Relaxed structures: Pb(111) on TaN(10−10) (tungsten carbide structure)

The metal film is strained to fit the substrate, and the learned potential PET-MAD placed it. DFT then relaxed the substrate's upper half and the film's two nearest planes, with the rest of the film rigid.

The strained film alone (32 Pb atoms), relaxed in r2SCAN+rVV10:
32
Lattice="-5.8596 0 0 0 -14.4001 0 0 0 30.9897" pbc="T T F"
Pb -1.689 -14.144 16.87
Pb -4.623 -12.331 16.897
Pb -1.696 -10.525 16.892
Pb -4.624 -8.716 16.873
Pb -1.687 -6.919 16.877
Pb -4.615 -5.13 16.875
Pb -1.683 -3.323 16.864
Pb -4.614 -1.535 16.865
Pb -3.77 -14.132 19.566
Pb -0.838 -12.326 19.56
Pb -3.769 -10.53 19.566
Pb -0.837 -8.724 19.563
Pb -3.771 -6.923 19.57
Pb -0.84 -5.126 19.563
Pb -3.773 -3.326 19.566
Pb -0.845 -1.53 19.572
Pb -0.164 -14.129 22.496
Pb -3.094 -12.329 22.496
Pb -0.164 -10.529 22.496
Pb -3.094 -8.729 22.496
Pb -0.164 -6.929 22.496
Pb -3.094 -5.129 22.496
Pb -0.164 -3.329 22.496
Pb -3.094 -1.529 22.496
Pb -2.117 -14.129 25.356
Pb -5.047 -12.329 25.356
Pb -2.117 -10.529 25.356
Pb -5.047 -8.729 25.356
Pb -2.117 -6.929 25.356
Pb -5.047 -5.129 25.356
Pb -2.117 -3.329 25.356
Pb -5.047 -1.529 25.356

The substrate's slab alone (40 N and 40 Ta atoms), relaxed in r2SCAN+rVV10:
80
Lattice="-5.8596 0 0 0 -14.4001 0 0 0 30.9897" pbc="T T F"
N -2.955 -11.538 5.5
N -0.025 -11.538 5.5
N -2.955 -8.658 5.5
N -0.025 -8.658 5.5
N -2.955 -5.778 5.5
N -0.025 -5.778 5.5
N -2.955 -2.898 5.5
N -0.025 -2.898 5.5
N -2.955 -0.018 5.5
N -0.025 -0.018 5.5
Ta -4.418 -12.977 5.958
Ta -1.488 -12.977 5.958
Ta -4.418 -10.097 5.958
Ta -1.488 -10.097 5.958
Ta -4.418 -7.217 5.958
Ta -1.488 -7.217 5.958
Ta -4.418 -4.337 5.958
Ta -1.488 -4.337 5.958
Ta -4.418 -1.457 5.958
Ta -1.488 -1.457 5.958
Ta -2.93 -11.521 8.303
Ta 0 -11.521 8.303
Ta -2.93 -8.641 8.303
Ta 0 -8.641 8.303
Ta -2.93 -5.761 8.303
Ta 0 -5.761 8.303
Ta -2.93 -2.881 8.303
Ta 0 -2.881 8.303
Ta -2.93 -0.001 8.303
Ta 0 -0.001 8.303
N -4.395 -12.96 9.175
N -1.465 -12.96 9.175
N -4.395 -10.08 9.175
N -1.465 -10.08 9.175
N -4.395 -7.2 9.175
N -1.465 -7.2 9.175
N -4.395 -4.32 9.175
N -1.465 -4.32 9.175
N -4.395 -1.44 9.175
N -1.465 -1.44 9.175
Ta -4.395 -11.52 10.866
Ta -1.465 -11.52 10.866
Ta -4.395 -8.64 10.866
Ta -1.465 -8.64 10.866
Ta -4.395 -5.76 10.866
Ta -1.465 -5.76 10.866
Ta -4.395 -2.88 10.866
Ta -1.465 -2.88 10.866
Ta -4.395 0 10.866
Ta -1.465 0 10.866
N -2.929 -12.96 11.704
N 0 -12.96 11.704
N -2.929 -10.08 11.704
N 0 -10.08 11.704
N -2.929 -7.2 11.704
N 0 -7.2 11.704
N -2.929 -4.32 11.704
N 0 -4.32 11.704
N -2.929 -1.44 11.704
N 0 -1.44 11.704
Ta -2.929 -11.521 13.458
Ta 0 -11.521 13.458
Ta -2.929 -8.641 13.458
Ta 0 -8.641 13.458
Ta -2.929 -5.761 13.458
Ta 0 -5.761 13.458
Ta -2.929 -2.881 13.458
Ta 0 -2.881 13.458
Ta -2.929 -0.001 13.458
Ta 0 -0.001 13.458
N -4.395 -12.961 14.061
N -1.465 -12.961 14.061
N -4.395 -10.081 14.061
N -1.465 -10.081 14.061
N -4.395 -7.201 14.061
N -1.465 -7.201 14.061
N -4.395 -4.321 14.061
N -1.465 -4.321 14.061
N -4.395 -1.44 14.061
N -1.465 -1.44 14.061

The strained film alone (32 Pb atoms), relaxed in r2SCAN+rVV10:
32
Lattice="-5.8596 0 0 0 -14.4001 0 0 0 30.9897" pbc="T T F"
Pb -1.697 -14.126 16.43
Pb -4.627 -12.326 16.43
Pb -1.697 -10.526 16.43
Pb -4.627 -8.726 16.43
Pb -1.697 -6.926 16.43
Pb -4.627 -5.126 16.43
Pb -1.697 -3.326 16.43
Pb -4.627 -1.526 16.43
Pb -3.719 -14.123 19.13
Pb -0.789 -12.323 19.13
Pb -3.719 -10.523 19.13
Pb -0.789 -8.723 19.13
Pb -3.719 -6.923 19.13
Pb -0.789 -5.123 19.13
Pb -3.719 -3.323 19.13
Pb -0.789 -1.523 19.13
Pb -5.843 -14.124 22.03
Pb -2.913 -12.324 22.03
Pb -5.843 -10.524 22.03
Pb -2.913 -8.724 22.03
Pb -5.843 -6.924 22.03
Pb -2.913 -5.124 22.03
Pb -5.843 -3.324 22.03
Pb -2.913 -1.524 22.03
Pb -1.937 -14.124 24.891
Pb -4.867 -12.324 24.891
Pb -1.937 -10.524 24.891
Pb -4.867 -8.724 24.891
Pb -1.937 -6.924 24.891
Pb -4.867 -5.124 24.891
Pb -1.937 -3.324 24.891
Pb -4.867 -1.524 24.891
